Relaxed crystal structures

PbHfO3 (R3c), relaxed in HSE06:
{"group": "R3c", "cell": {"a": 5.857, "c": 14.568}, "sites": [["Pb", "6a", 0, 0, 0], ["Hf", "6a", 0, 0, 0.2229], ["O", "18b", 0.4992, 0.0162, 0.9573]]}

PbHfO3 (P4mm), relaxed in HSE06:
{"group": "P4mm", "cell": {"a": 4.122, "c": 4.213}, "sites": [["Pb", "1a", 0, 0, 0], ["Hf", "1b", 0.5, 0.5, 0.5749], ["O", "1b", 0.5, 0.5, 0.1044], ["O", "2c", 0.5, 0, 0.64]]}

PbHfO3 (I4cm), relaxed in HSE06:
{"group": "I4cm", "cell": {"a": 5.801, "c": 8.409}, "sites": [["Pb", "4b", 0.5, 0, 0], ["Hf", "4a", 0, 0, 0.2777], ["O", "4a", 0, 0, 0.039], ["O", "8c", 0.2138, 0.7138, 0.3035]]}

Pb2HfO4 (Fmm2), relaxed in LDA:
{"group": "Fmm2", "cell": {"a": 12.707, "b": 5.765, "c": 5.796}, "sites": [["Hf", "4a", 0, 0, 0.02], ["Pb", "8d", 0.3487, 0, 0.0586], ["O", "8d", 0.1628, 0, -0.0315], ["O", "8c", 0, 0.2587, 0.2478]]}

CaHfO3 (Ima2), relaxed in HSE06:
{"group": "Ima2", "cell": {"a": 8.173, "b": 5.636, "c": 5.64}, "sites": [["Ca", "4a", 0, 0, 0.545], ["Hf", "4b", 0.25, -0.0006, 0.034], ["O", "4a", 0, 0, 0.0175], ["O", "4b", 0.25, 0.1762, 0.3542], ["O", "4b", 0.25, 0.822, 0.7085]]}

MgHfO3 (R3c), relaxed in LDA:
{"group": "R3c", "cell": {"a": 5.209, "c": 14.023}, "sites": [["Hf", "6a", 0, 0, 0], ["Mg", "6a", 0, 0, 0.289], ["O", "18b", 0.0348, 0.3633, 0.0629]]}

HfO2 (Pmn21), relaxed in LDA:
{"group": "Pmn2_1", "cell": {"a": 3.372, "b": 5.081, "c": 3.768}, "sites": [["Hf", "2a", 0, 0.2368, 0], ["O", "2a", 0, 0.0535, 0.4926], ["O", "2a", 0, 0.5682, 0.3356]]}

PbHf2O5 (Amm2), relaxed in HSE06:
{"group": "Amm2", "cell": {"a": 4.073, "b": 13.5, "c": 4.122}, "sites": [["Pb", "2b", 0.5, 0, 0.4], ["Hf", "4d", 0, 0.1568, 0.007], ["O", "2a", 0, 0, 0.0872], ["O", "4e", 0.5, 0.1341, 0.0329], ["O", "4d", 0, 0.1861, 0.5164]]}

Pb3Hf2O7 (Fmm2), relaxed in HSE06:
{"group": "Fmm2", "cell": {"a": 21.38, "b": 5.853, "c": 5.949}, "sites": [["Pb", "4a", 0, 0, 0.57], ["Pb", "8d", 0.1869, 0, 0.5707], ["Hf", "8d", 0.0975, 0, 0.0079], ["O", "4a", 0, 0, -0.0394], ["O", "8d", 0.1931, 0, -0.0448], ["O", "16e", 0.0961, 0.2654, 0.2232]]}

PbHfO3 (Amm2), relaxed in HSE06:
{"group": "Amm2", "cell": {"a": 4.121, "b": 5.849, "c": 5.963}, "sites": [["Pb", "2b", 0.5, 0, 0.57], ["Hf", "2a", 0, 0, 0.0095], ["O", "2b", 0.5, 0, -0.0355], ["O", "4d", 0, 0.2646, 0.2264]]}

PbHfO3 (Amm2), relaxed in LDA:
{"group": "Amm2", "cell": {"a": 4.065, "b": 5.775, "c": 5.886}, "sites": [["Pb", "2b", 0.5, 0, 0.566], ["Hf", "2a", 0, 0, 0.0118], ["O", "2b", 0.5, 0, -0.0336], ["O", "4d", 0, 0.2658, 0.2286]]}

Hf(TeO3)2 (P3), relaxed in LDA:
{"group": "P3", "cell": {"a": 5.634, "c": 4.586}, "sites": [["Hf", "1a", 0, 0, 0], ["Te", "1b", "1/3", "2/3", -0.0176], ["Te", "1c", "2/3", "1/3", 0.4554], ["O", "3d", 0.2431, 0.3469, -0.2398], ["O", "3d", 0.7461, 0.6491, 0.234]]}

PbHfO3 (Amm2), relaxed in HSE06:
{"group": "Amm2", "cell": {"a": 4.136, "b": 8.227, "c": 8.349}, "sites": [["Pb", "2b", 0.5, 0, 0.0052], ["Pb", "2b", 0.5, 0, 0.5], ["Hf", "4d", 0, 0.25, 0.2857], ["O", "4e", 0.5, 0.2395, 0.3149], ["O", "2a", 0, 0, 0.3391], ["O", "2a", 0, 0, 0.7867], ["O", "4d", 0, 0.2192, 0.0479]]}
